Relaxed structures from a DFT study of SbCl3 adsorbed on bare Cu(111)

They can include metastable forms and reference structures, such as a clean host or a free molecule. Learned potentials proposed many of the starting structures, and made any amorphous part.

A slab (Cl3Cu64Sb), relaxed in r2SCAN+rVV10 with the first 32 atoms held:
68
Lattice="10.07 0 0 -5.035 8.7209 0 0 0 27" pbc="T T F"
Cu 0 1.454 5
Cu 2.518 1.454 5
Cu 5.035 1.454 5
Cu 7.553 1.454 5
Cu -1.259 3.634 5
Cu 1.259 3.634 5
Cu 3.776 3.634 5
Cu 6.294 3.634 5
Cu -2.518 5.814 5
Cu 0 5.814 5
Cu 2.518 5.814 5
Cu 5.035 5.814 5
Cu -3.776 7.994 5
Cu -1.259 7.994 5
Cu 1.259 7.994 5
Cu 3.776 7.994 5
Cu 1.259 0.727 7.056
Cu 3.776 0.727 7.056
Cu 6.294 0.727 7.056
Cu 8.811 0.727 7.056
Cu 0 2.907 7.056
Cu 2.518 2.907 7.056
Cu 5.035 2.907 7.056
Cu 7.553 2.907 7.056
Cu -1.259 5.087 7.056
Cu 1.259 5.087 7.056
Cu 3.776 5.087 7.056
Cu 6.294 5.087 7.056
Cu -2.518 7.267 7.056
Cu 0 7.267 7.056
Cu 2.518 7.267 7.056
Cu 5.035 7.267 7.056
Cu 2.481 0.021 9.094
Cu 5 0.02 9.089
Cu 7.513 0.021 9.087
Cu 10.03 0.02 9.09
Cu 1.221 2.202 9.095
Cu 3.74 2.201 9.094
Cu 6.256 2.209 9.107
Cu 8.773 2.201 9.091
Cu -0.037 4.383 9.091
Cu 2.48 4.385 9.091
Cu 5.005 4.376 9.111
Cu 7.505 4.388 9.137
Cu -1.302 6.56 9.107
Cu 1.221 6.564 9.087
Cu 3.739 6.563 9.085
Cu 6.266 6.559 9.111
Cu -0.045 1.481 11.128
Cu 2.464 1.485 11.128
Cu 4.974 1.466 11.114
Cu 7.517 1.466 11.111
Cu -1.281 3.647 11.11
Cu 1.212 3.659 11.128
Cu 3.7 3.658 11.113
Cu -0.027 5.839 11.111
Cu 2.457 5.843 11.123
Cu 4.958 5.859 11.11
Cu -3.835 8.049 11.112
Cu -1.3 8.041 11.114
Cu 1.212 8.021 11.119
Cu 3.721 8.033 11.123
Cu 6.246 3.634 11.194
Cu -2.541 5.856 11.193
Sb 5.471 5.577 13.586
Cl 6.063 3.208 13.725
Cl -2.245 6.232 13.723
Cl 4.947 5.878 15.91

A slab (Cl3Cu64Sb), relaxed in r2SCAN+rVV10 with the first 32 atoms held:
68
Lattice="10.07 0 0 -5.035 8.7209 0 0 0 27" pbc="T T F"
Cu 0 1.454 5
Cu 2.518 1.454 5
Cu 5.035 1.454 5
Cu 7.553 1.454 5
Cu -1.259 3.634 5
Cu 1.259 3.634 5
Cu 3.776 3.634 5
Cu 6.294 3.634 5
Cu -2.518 5.814 5
Cu 0 5.814 5
Cu 2.518 5.814 5
Cu 5.035 5.814 5
Cu -3.776 7.994 5
Cu -1.259 7.994 5
Cu 1.259 7.994 5
Cu 3.776 7.994 5
Cu 1.259 0.727 7.056
Cu 3.776 0.727 7.056
Cu 6.294 0.727 7.056
Cu 8.811 0.727 7.056
Cu 0 2.907 7.056
Cu 2.518 2.907 7.056
Cu 5.035 2.907 7.056
Cu 7.553 2.907 7.056
Cu -1.259 5.087 7.056
Cu 1.259 5.087 7.056
Cu 3.776 5.087 7.056
Cu 6.294 5.087 7.056
Cu -2.518 7.267 7.056
Cu 0 7.267 7.056
Cu 2.518 7.267 7.056
Cu 5.035 7.267 7.056
Cu 2.477 0.02 9.087
Cu 4.997 0.02 9.092
Cu 7.518 0.02 9.091
Cu 10.035 0.022 9.085
Cu 1.22 2.208 9.105
Cu 3.737 2.201 9.093
Cu 6.257 2.202 9.096
Cu 8.775 2.201 9.093
Cu -0.03 4.387 9.139
Cu 2.47 4.375 9.108
Cu 4.998 4.384 9.09
Cu 7.515 4.383 9.092
Cu -1.29 6.556 9.107
Cu 1.209 6.557 9.111
Cu 3.742 6.564 9.085
Cu 6.256 6.564 9.087
Cu -0.064 1.466 11.109
Cu 2.478 1.464 11.112
Cu 4.99 1.485 11.125
Cu 7.499 1.481 11.131
Cu -1.338 3.646 11.109
Cu 3.752 3.659 11.111
Cu 6.241 3.659 11.13
Cu -2.59 5.837 11.11
Cu 4.997 5.843 11.126
Cu 2.496 5.856 11.104
Cu -3.83 8.021 11.117
Cu -1.319 8.042 11.11
Cu 1.217 8.048 11.109
Cu 3.733 8.032 11.122
Cu 1.21 3.634 11.194
Cu -0.077 5.856 11.199
Sb 2.015 5.579 13.592
Cl 1.399 3.211 13.696
Cl -0.35 6.228 13.69
Cl 2.495 5.798 15.938

A slab (Cl3Cu64Sb), relaxed in r2SCAN+rVV10 with the first 32 atoms held:
68
Lattice="10.07 0 0 -5.035 8.7209 0 0 0 27" pbc="T T F"
Cu 0 1.454 5
Cu 2.518 1.454 5
Cu 5.035 1.454 5
Cu 7.553 1.454 5
Cu -1.259 3.634 5
Cu 1.259 3.634 5
Cu 3.776 3.634 5
Cu 6.294 3.634 5
Cu -2.518 5.814 5
Cu 0 5.814 5
Cu 2.518 5.814 5
Cu 5.035 5.814 5
Cu -3.776 7.994 5
Cu -1.259 7.994 5
Cu 1.259 7.994 5
Cu 3.776 7.994 5
Cu 1.259 0.727 7.056
Cu 3.776 0.727 7.056
Cu 6.294 0.727 7.056
Cu 8.811 0.727 7.056
Cu 0 2.907 7.056
Cu 2.518 2.907 7.056
Cu 5.035 2.907 7.056
Cu 7.553 2.907 7.056
Cu -1.259 5.087 7.056
Cu 1.259 5.087 7.056
Cu 3.776 5.087 7.056
Cu 6.294 5.087 7.056
Cu -2.518 7.267 7.056
Cu 0 7.267 7.056
Cu 2.518 7.267 7.056
Cu 5.035 7.267 7.056
Cu 2.48 0.019 9.087
Cu 4.994 0.019 9.09
Cu 7.515 0.019 9.096
Cu 10.033 0.018 9.088
Cu 1.219 2.2 9.085
Cu 3.738 2.209 9.107
Cu 6.256 2.202 9.095
Cu 8.777 2.204 9.098
Cu -0.038 4.382 9.084
Cu 2.49 4.39 9.143
Cu 4.99 4.376 9.109
Cu 7.514 4.384 9.088
Cu -1.297 6.562 9.086
Cu 1.229 6.556 9.108
Cu 3.73 6.56 9.11
Cu 6.257 6.562 9.089
Cu -0.059 1.47 11.126
Cu 2.454 1.458 11.106
Cu 4.998 1.464 11.114
Cu 7.507 1.484 11.129
Cu 1.172 3.646 11.104
Cu -1.323 3.662 11.127
Cu 6.266 3.662 11.112
Cu -2.567 5.845 11.126
Cu -0.077 5.842 11.109
Cu 5.009 5.855 11.106
Cu -3.825 8.021 11.126
Cu -1.312 8.02 11.116
Cu 1.202 8.042 11.113
Cu 3.735 8.041 11.113
Cu 3.754 3.65 11.192
Cu 2.47 5.871 11.199
Sb 1.684 3.895 13.582
Cl 4.049 3.255 13.698
Cl 2.284 6.269 13.694
Cl 1.175 3.675 15.921

A slab (Cl3Cu64Sb), relaxed in r2SCAN+rVV10 with the first 32 atoms held:
68
Lattice="10.07 0 0 -5.035 8.7209 0 0 0 27" pbc="T T F"
Cu 0 1.454 5
Cu 2.518 1.454 5
Cu 5.035 1.454 5
Cu 7.553 1.454 5
Cu -1.259 3.634 5
Cu 1.259 3.634 5
Cu 3.776 3.634 5
Cu 6.294 3.634 5
Cu -2.518 5.814 5
Cu 0 5.814 5
Cu 2.518 5.814 5
Cu 5.035 5.814 5
Cu -3.776 7.994 5
Cu -1.259 7.994 5
Cu 1.259 7.994 5
Cu 3.776 7.994 5
Cu 1.259 0.727 7.056
Cu 3.776 0.727 7.056
Cu 6.294 0.727 7.056
Cu 8.811 0.727 7.056
Cu 0 2.907 7.056
Cu 2.518 2.907 7.056
Cu 5.035 2.907 7.056
Cu 7.553 2.907 7.056
Cu -1.259 5.087 7.056
Cu 1.259 5.087 7.056
Cu 3.776 5.087 7.056
Cu 6.294 5.087 7.056
Cu -2.518 7.267 7.056
Cu 0 7.267 7.056
Cu 2.518 7.267 7.056
Cu 5.035 7.267 7.056
Cu 2.482 0.023 9.134
Cu 5.018 0.009 9.116
Cu 7.532 0.019 9.108
Cu 1.251 2.185 9.104
Cu 3.74 2.181 9.107
Cu 6.259 2.182 9.112
Cu 8.792 2.197 9.07
Cu -0.022 4.365 9.078
Cu 2.49 4.397 9.099
Cu 5.011 4.387 9.097
Cu 7.532 4.391 9.091
Cu -1.287 6.564 9.138
Cu 1.237 6.552 9.108
Cu 3.757 6.553 9.12
Cu 6.274 6.559 9.105
Cu 5 8.713 9.113
Cu -0.047 1.423 11.089
Cu 7.541 1.511 11.134
Cu 6.252 3.64 11.096
Cu -1.344 3.674 11.119
Cu 1.272 3.683 11.103
Cu 3.756 3.663 11.087
Cu -0.036 5.786 11.129
Cu 1.21 8.021 11.132
Cu 2.434 1.514 11.236
Cu 5.035 1.511 11.168
Cu -2.541 5.81 11.177
Cu 2.487 5.797 11.177
Cu 5.001 5.792 11.15
Cu -3.822 8.015 11.156
Cu -1.282 7.977 11.154
Cu 3.739 8.037 11.158
Cl 3.836 0.676 12.997
Cl 6.247 6.58 13.007
Cl 2.459 7.293 12.992
Sb -0.02 2.905 13.105

A slab (Cl3Cu64Sb), relaxed in rev-vdW-DF2 with the first 32 atoms held:
68
Lattice="10.204 0 0 -5.102 8.8369 0 0 0 27.3591" pbc="T T F"
Cu 0 1.473 5.066
Cu 2.551 1.473 5.066
Cu 5.102 1.473 5.066
Cu 7.653 1.473 5.066
Cu -1.276 3.682 5.066
Cu 1.276 3.682 5.066
Cu 3.826 3.682 5.066
Cu 6.378 3.682 5.066
Cu -2.551 5.891 5.066
Cu 0 5.891 5.066
Cu 2.551 5.891 5.066
Cu 5.102 5.891 5.066
Cu -3.826 8.1 5.066
Cu -1.276 8.1 5.066
Cu 1.276 8.1 5.066
Cu 3.826 8.1 5.066
Cu 1.276 0.737 7.15
Cu 3.826 0.737 7.15
Cu 6.378 0.737 7.15
Cu 8.928 0.737 7.15
Cu 0 2.946 7.15
Cu 2.551 2.946 7.15
Cu 5.102 2.946 7.15
Cu 7.653 2.946 7.15
Cu -1.276 5.155 7.15
Cu 1.276 5.155 7.15
Cu 3.826 5.155 7.15
Cu 6.378 5.155 7.15
Cu -2.551 7.364 7.15
Cu 0 7.364 7.15
Cu 2.552 7.364 7.15
Cu 5.102 7.364 7.15
Cu 2.52 0.022 9.214
Cu 5.071 0.034 9.235
Cu 7.623 0.01 9.207
Cu 10.176 0.015 9.215
Cu 1.244 2.213 9.161
Cu 3.798 2.229 9.228
Cu 6.341 2.232 9.23
Cu 8.91 2.239 9.237
Cu -0.039 4.433 9.211
Cu 5.074 4.429 9.226
Cu 2.549 4.45 9.215
Cu -1.305 6.649 9.201
Cu 1.26 6.63 9.229
Cu 3.785 6.639 9.236
Cu 6.351 6.643 9.204
Cu 7.623 4.419 9.266
Cu 1.25 3.69 11.149
Cu 7.627 1.468 11.233
Cu -0.058 5.936 11.242
Cu 5.083 5.947 11.243
Cu 5.056 1.447 11.329
Cu -0.035 1.46 11.281
Cu 2.467 1.466 11.281
Cu 3.778 3.714 11.29
Cu 6.369 3.731 11.314
Cu -2.583 5.936 11.27
Cu -3.866 8.116 11.287
Cu -1.329 8.122 11.274
Cu 1.24 8.127 11.262
Cu 3.793 8.13 11.271
Cu -1.295 3.704 11.374
Cu 2.514 5.939 11.377
Cl 5.118 2.964 13.228
Sb 1.795 2.872 13.515
Cl 2.237 5.468 13.723
Cl -0.745 3.198 13.763

A slab (Cl3Cu64Sb), relaxed in vdW-DF2 with the first 32 atoms held:
68
Lattice="10.6168 0 0 -5.3084 9.1944 0 0 0 28.4661" pbc="T T F"
Cu 0 1.533 5.271
Cu 2.655 1.533 5.271
Cu 5.308 1.533 5.271
Cu 7.963 1.533 5.271
Cu -1.327 3.831 5.271
Cu 1.327 3.831 5.271
Cu 3.981 3.831 5.271
Cu 6.636 3.831 5.271
Cu -2.655 6.13 5.271
Cu 0 6.13 5.271
Cu 2.655 6.13 5.271
Cu 5.308 6.13 5.271
Cu -3.981 8.428 5.271
Cu -1.327 8.428 5.271
Cu 1.327 8.428 5.271
Cu 3.981 8.428 5.271
Cu 1.327 0.766 7.439
Cu 3.981 0.766 7.439
Cu 6.636 0.766 7.439
Cu 9.289 0.766 7.439
Cu 0 3.065 7.439
Cu 2.655 3.065 7.439
Cu 5.308 3.065 7.439
Cu 7.963 3.065 7.439
Cu -1.327 5.363 7.439
Cu 1.327 5.363 7.439
Cu 3.981 5.363 7.439
Cu 6.636 5.363 7.439
Cu -2.655 7.662 7.439
Cu 0 7.662 7.439
Cu 2.655 7.662 7.439
Cu 5.308 7.662 7.439
Cu 2.629 0.012 9.583
Cu 5.282 0.013 9.582
Cu 7.939 0.014 9.586
Cu 10.594 0.014 9.583
Cu 1.3 2.314 9.583
Cu 3.957 2.314 9.588
Cu 6.613 2.313 9.587
Cu 9.266 2.313 9.587
Cu -0.023 4.609 9.583
Cu 2.629 4.613 9.601
Cu 5.282 4.61 9.592
Cu 7.939 4.613 9.584
Cu -1.354 6.91 9.582
Cu 1.304 6.91 9.589
Cu 3.954 6.91 9.593
Cu 6.611 6.91 9.586
Cu -0.027 1.545 11.741
Cu 2.623 1.535 11.723
Cu 5.29 1.54 11.729
Cu 7.941 1.549 11.744
Cu -1.355 3.845 11.74
Cu 3.963 3.842 11.746
Cu 6.619 3.846 11.733
Cu -2.68 6.145 11.743
Cu -0.038 6.144 11.723
Cu 5.291 6.148 11.734
Cu -4.007 8.443 11.743
Cu -1.354 8.442 11.736
Cu 1.3 8.453 11.729
Cu 3.96 8.451 11.735
Cu 1.295 3.842 11.757
Cu 2.629 6.153 11.753
Sb 1.73 4.059 14.915
Cl 2.232 6.463 14.941
Cl 4.057 3.283 14.968
Cl 1.216 3.791 17.282

A slab (Cl3Cu64Sb), relaxed in rev-vdW-DF2 with the first 32 atoms held:
68
Lattice="10.204 0 0 -5.102 8.8369 0 0 0 27.3591" pbc="T T F"
Cu 0 1.473 5.066
Cu 2.551 1.473 5.066
Cu 5.102 1.473 5.066
Cu 7.653 1.473 5.066
Cu -1.276 3.682 5.066
Cu 1.276 3.682 5.066
Cu 3.826 3.682 5.066
Cu 6.378 3.682 5.066
Cu -2.551 5.891 5.066
Cu 0 5.891 5.066
Cu 2.551 5.891 5.066
Cu 5.102 5.891 5.066
Cu -3.826 8.1 5.066
Cu -1.276 8.1 5.066
Cu 1.276 8.1 5.066
Cu 3.826 8.1 5.066
Cu 1.276 0.737 7.15
Cu 3.826 0.737 7.15
Cu 6.378 0.737 7.15
Cu 8.928 0.737 7.15
Cu 0 2.946 7.15
Cu 2.551 2.946 7.15
Cu 5.102 2.946 7.15
Cu 7.653 2.946 7.15
Cu -1.276 5.155 7.15
Cu 1.276 5.155 7.15
Cu 3.826 5.155 7.15
Cu 6.378 5.155 7.15
Cu -2.551 7.364 7.15
Cu 0 7.364 7.15
Cu 2.552 7.364 7.15
Cu 5.102 7.364 7.15
Cu 5.088 0.006 9.235
Cu 7.635 0.017 9.225
Cu 1.271 2.213 9.222
Cu 3.793 2.207 9.226
Cu 6.344 2.208 9.229
Cu 8.913 2.226 9.189
Cu -2.568 4.446 9.211
Cu -0.02 4.419 9.197
Cu 5.082 4.444 9.215
Cu 2.526 4.455 9.217
Cu 1.257 6.637 9.226
Cu 3.811 6.639 9.239
Cu 6.36 6.645 9.224
Cu 5.069 8.828 9.233
Cu 2.519 0.022 9.253
Cu -1.302 6.65 9.256
Cu -0.045 1.438 11.24
Cu 3.812 3.708 11.233
Cu 6.339 3.686 11.243
Cu 5.109 1.529 11.313
Cu 7.644 1.528 11.276
Cu -1.361 3.722 11.273
Cu 1.297 3.733 11.251
Cu -2.57 5.885 11.321
Cu -0.032 5.861 11.271
Cu 2.524 5.871 11.321
Cu 5.07 5.865 11.294
Cu -3.868 8.123 11.299
Cu -1.294 8.077 11.298
Cu 1.229 8.125 11.275
Cu 3.793 8.144 11.301
Cu 2.467 1.533 11.379
Cl 3.883 0.684 13.154
Cl 6.332 6.667 13.166
Cl 2.502 7.388 13.151
Sb -0.007 2.942 13.268

A slab (Cl3Cu64Sb), relaxed in vdW-DF2 with the first 32 atoms held:
68
Lattice="10.6168 0 0 -5.3084 9.1944 0 0 0 28.4661" pbc="T T F"
Cu 0 1.533 5.271
Cu 2.655 1.533 5.271
Cu 5.308 1.533 5.271
Cu 7.963 1.533 5.271
Cu -1.327 3.831 5.271
Cu 1.327 3.831 5.271
Cu 3.981 3.831 5.271
Cu 6.636 3.831 5.271
Cu -2.655 6.13 5.271
Cu 0 6.13 5.271
Cu 2.655 6.13 5.271
Cu 5.308 6.13 5.271
Cu -3.981 8.428 5.271
Cu -1.327 8.428 5.271
Cu 1.327 8.428 5.271
Cu 3.981 8.428 5.271
Cu 1.327 0.766 7.439
Cu 3.981 0.766 7.439
Cu 6.636 0.766 7.439
Cu 9.289 0.766 7.439
Cu 0 3.065 7.439
Cu 2.655 3.065 7.439
Cu 5.308 3.065 7.439
Cu 7.963 3.065 7.439
Cu -1.327 5.363 7.439
Cu 1.327 5.363 7.439
Cu 3.981 5.363 7.439
Cu 6.636 5.363 7.439
Cu -2.655 7.662 7.439
Cu 0 7.662 7.439
Cu 2.655 7.662 7.439
Cu 5.308 7.662 7.439
Cu 2.634 0.014 9.639
Cu 7.963 0.003 9.589
Cu -1.319 2.309 9.559
Cu 1.339 2.295 9.601
Cu 3.956 2.278 9.601
Cu 6.607 2.281 9.586
Cu -2.639 4.612 9.594
Cu -0.002 4.575 9.568
Cu 2.637 4.63 9.592
Cu 5.306 4.62 9.575
Cu -3.983 6.904 9.596
Cu -1.343 6.916 9.626
Cu 1.329 6.895 9.596
Cu 3.986 6.898 9.617
Cu 0.001 9.189 9.612
Cu 5.288 9.178 9.616
Cu -0.04 1.468 11.73
Cu 7.967 1.578 11.695
Cu 3.998 3.844 11.672
Cu 6.622 3.813 11.681
Cu 1.389 3.891 11.739
Cu -0.01 6.082 11.695
Cu 5.297 6.062 11.744
Cu -4.005 8.446 11.75
Cu 1.294 8.444 11.714
Cu 3.97 8.473 11.749
Cu 2.56 1.601 11.838
Cu 5.364 1.595 11.777
Cu -1.4 3.856 11.792
Cu -2.633 6.093 11.775
Cu 2.657 6.079 11.781
Cu -1.313 8.357 11.755
Cl 4.057 0.689 13.665
Cl 6.612 6.928 13.694
Cl 2.633 7.677 13.676
Sb 0.062 3.033 13.801
